Relaxed structures from a DFT study of these cases:
- Pd in place of one Sc atom 0.2 Å below the Al/Sc-terminated Al3Sc(111) surface
- Pd in place of one Sc atom 2.6 Å below the Al/Sc-terminated Al3Sc(111) surface
- Pd in place of one Sc atom 4.9 Å below the Al/Sc-terminated Al3Sc(111) surface

They can include metastable forms, forms that only their symmetry keeps from distorting, and reference structures, such as a clean host or a free molecule. Many lattices were held, and may come from another functional. Learned potentials proposed many of the starting structures, and made any amorphous part.

A slab (54 Al, 1 Pd and 17 Sc atoms), relaxed in rev-vdW-DF2 with the first 24 atoms held:
72
Lattice="10.0212 0 0 -5.0106 8.6786 0 0 0 25.3" pbc="T T F"
Sc 3.34 0 5.5
Al 8.351 0 5.5
Al 0.835 1.446 5.5
Al 5.846 1.446 5.5
Sc -1.67 2.893 5.5
Al 3.34 2.893 5.5
Al 0.835 4.339 5.5
Al 5.846 4.339 5.5
Al -1.67 5.786 5.5
Sc 3.34 5.786 5.5
Al -4.176 7.232 5.5
Al 0.835 7.232 5.5
Al 1.67 0 7.862
Sc 6.681 0 7.862
Al -0.835 1.446 7.862
Al 4.176 1.446 7.862
Sc 1.67 2.893 7.862
Al 6.681 2.893 7.862
Al -0.835 4.339 7.862
Al 4.175 4.339 7.862
Sc -3.34 5.786 7.862
Al 1.67 5.786 7.862
Al -0.835 7.232 7.862
Al 4.175 7.232 7.862
Sc 0.003 0.002 10.243
Al 5.02 0.003 10.241
Al 7.52 1.45 10.236
Al 2.505 1.455 10.239
Al 0.008 2.896 10.238
Sc 5.011 2.896 10.25
Al -2.504 4.343 10.238
Al 2.509 4.347 10.234
Sc 0.004 5.79 10.245
Al 5.011 5.788 10.238
Al -2.505 7.232 10.231
Al 2.505 7.239 10.243
Sc 3.338 0.001 12.61
Al 8.346 0.002 12.606
Al 0.834 1.44 12.605
Al 5.851 1.445 12.61
Sc -1.66 2.898 12.619
Al 3.344 2.896 12.617
Al 0.841 4.347 12.604
Al 5.843 4.333 12.624
Al -1.666 5.787 12.599
Sc 3.345 5.784 12.635
Al 0.833 7.235 12.614
Al 5.84 7.229 12.601
Sc 1.637 2.899 14.939
Sc -3.325 5.825 14.918
Al 1.705 0.018 15.014
Al 4.147 1.43 14.984
Al 9.162 1.475 15.013
Al 6.723 2.912 14.977
Al -0.858 4.339 15.013
Al 1.703 5.788 15.021
Al 4.167 7.212 15.016
Al -0.841 7.275 15.013
Sc 1.68 8.67 14.967
Al 4.181 4.325 15.1
Pd 5.244 2.544 16.99
Sc 0.003 0.038 17.29
Sc -0.021 5.805 17.3
Al 2.543 1.465 17.412
Al 7.472 4.345 17.421
Al 2.48 4.393 17.423
Al 4.997 5.837 17.398
Al 7.574 1.46 17.527
Al -0.027 2.919 17.503
Al 2.526 7.223 17.517
Al -2.505 7.272 17.532
Al -0.04 8.648 17.476

A slab (54 Al, 1 Pd and 17 Sc atoms), relaxed in rev-vdW-DF2 with the first 24 atoms held:
72
Lattice="10.0212 0 0 -5.0106 8.6786 0 0 0 25.3" pbc="T T F"
Sc 3.34 0 5.5
Al 8.351 0 5.5
Al 0.835 1.446 5.5
Al 5.846 1.446 5.5
Sc -1.67 2.893 5.5
Al 3.34 2.893 5.5
Al 0.835 4.339 5.5
Al 5.846 4.339 5.5
Al -1.67 5.786 5.5
Sc 3.34 5.786 5.5
Al -4.176 7.232 5.5
Al 0.835 7.232 5.5
Al 1.67 0 7.862
Sc 6.681 0 7.862
Al -0.835 1.446 7.862
Al 4.176 1.446 7.862
Sc 1.67 2.893 7.862
Al 6.681 2.893 7.862
Al -0.835 4.339 7.862
Al 4.175 4.339 7.862
Sc -3.34 5.786 7.862
Al 1.67 5.786 7.862
Al -0.835 7.232 7.862
Al 4.175 7.232 7.862
Sc -0.001 0.005 10.232
Al 7.512 1.446 10.234
Al 2.503 1.453 10.239
Al 0.006 2.898 10.237
Sc 5.009 2.89 10.233
Al 2.507 4.337 10.237
Sc -0.001 5.787 10.238
Al 5.023 5.784 10.25
Al 2.503 7.238 10.238
Al 0.006 8.676 10.24
Al -2.512 4.351 10.254
Al -2.507 7.228 10.254
Sc 3.365 0.033 12.599
Al 0.838 1.428 12.624
Al 5.846 1.468 12.624
Sc -1.65 2.868 12.604
Al 3.357 2.903 12.619
Al 5.856 4.331 12.604
Al 0.82 4.353 12.619
Sc 3.317 5.787 12.609
Al -4.165 7.238 12.598
Al 0.819 7.217 12.626
Al 3.357 8.67 12.615
Al -1.703 5.784 12.665
Pd 6.353 5.793 14.719
Sc 6.686 0.009 14.94
Sc 1.68 2.887 14.94
Al 4.155 1.397 15.018
Al -0.848 1.49 15.012
Al 6.709 2.959 14.999
Al -0.882 4.373 15.007
Al 4.172 4.35 15.006
Al 1.727 5.789 15.016
Al -0.882 7.203 15.005
Al 4.174 7.23 15.014
Al -3.319 8.621 15.002
Sc -0.01 0.043 17.31
Sc 5 2.856 17.305
Sc 0.054 5.79 17.315
Al -0.001 2.908 17.444
Al -2.523 4.38 17.383
Al 5.071 5.789 17.392
Al -2.519 7.2 17.372
Al 2.546 7.218 17.449
Al 2.511 1.427 17.459
Al 7.517 1.475 17.481
Al 2.542 4.357 17.469
Al 0.003 8.673 17.456

A slab (54 Al, 1 Pd and 17 Sc atoms), relaxed in rev-vdW-DF2 with the first 24 atoms held:
72
Lattice="10.0212 0 0 -5.0106 8.6786 0 0 0 25.3" pbc="T T F"
Sc 3.34 0 5.5
Al 8.351 0 5.5
Al 0.835 1.446 5.5
Al 5.846 1.446 5.5
Sc -1.67 2.893 5.5
Al 3.34 2.893 5.5
Al 0.835 4.339 5.5
Al 5.846 4.339 5.5
Al -1.67 5.786 5.5
Sc 3.34 5.786 5.5
Al -4.176 7.232 5.5
Al 0.835 7.232 5.5
Al 1.67 0 7.862
Sc 6.681 0 7.862
Al -0.835 1.446 7.862
Al 4.176 1.446 7.862
Sc 1.67 2.893 7.862
Al 6.681 2.893 7.862
Al -0.835 4.339 7.862
Al 4.175 4.339 7.862
Sc -3.34 5.786 7.862
Al 1.67 5.786 7.862
Al -0.835 7.232 7.862
Al 4.175 7.232 7.862
Sc 9.982 0.009 10.226
Al 7.487 1.454 10.247
Al 0.007 2.891 10.25
Sc 5.028 2.938 10.221
Al 2.509 4.335 10.249
Al -2.508 4.358 10.249
Sc 0.011 5.765 10.221
Al 5.023 5.81 10.248
Al 2.49 7.242 10.249
Al 4.966 0.001 10.287
Al 2.532 1.404 10.311
Al -2.479 7.272 10.288
Al 8.342 0.016 12.608
Al 5.761 1.417 12.599
Al 0.805 1.47 12.602
Al 3.328 2.948 12.594
Sc 8.327 2.907 12.612
Al 5.83 4.349 12.609
Al 0.819 4.368 12.599
Sc 3.342 5.814 12.614
Al -1.677 5.873 12.593
Al -4.107 7.292 12.602
Al 0.752 7.288 12.595
Pd 3.125 0.426 13.011
Sc 6.69 0.028 14.946
Sc 1.63 2.958 14.938
Al -0.88 7.306 14.918
Al -0.868 1.503 15.007
Al 6.678 2.917 14.999
Al -0.872 4.354 14.994
Al 4.139 4.391 15.003
Al 1.667 5.824 14.989
Sc 6.646 5.781 14.951
Al 4.146 7.239 15.009
Al 1.634 0.025 15.052
Al 4.169 1.489 15.071
Sc 9.975 0.042 17.31
Sc 4.99 2.95 17.311
Sc -0.033 5.831 17.265
Al 4.951 0.045 17.445
Al 2.476 1.483 17.481
Al 7.496 1.506 17.538
Al -0.05 2.944 17.494
Al -2.515 4.361 17.47
Al 2.482 4.405 17.527
Al 4.959 5.831 17.489
Al -2.526 7.305 17.482
Al 2.479 7.252 17.493
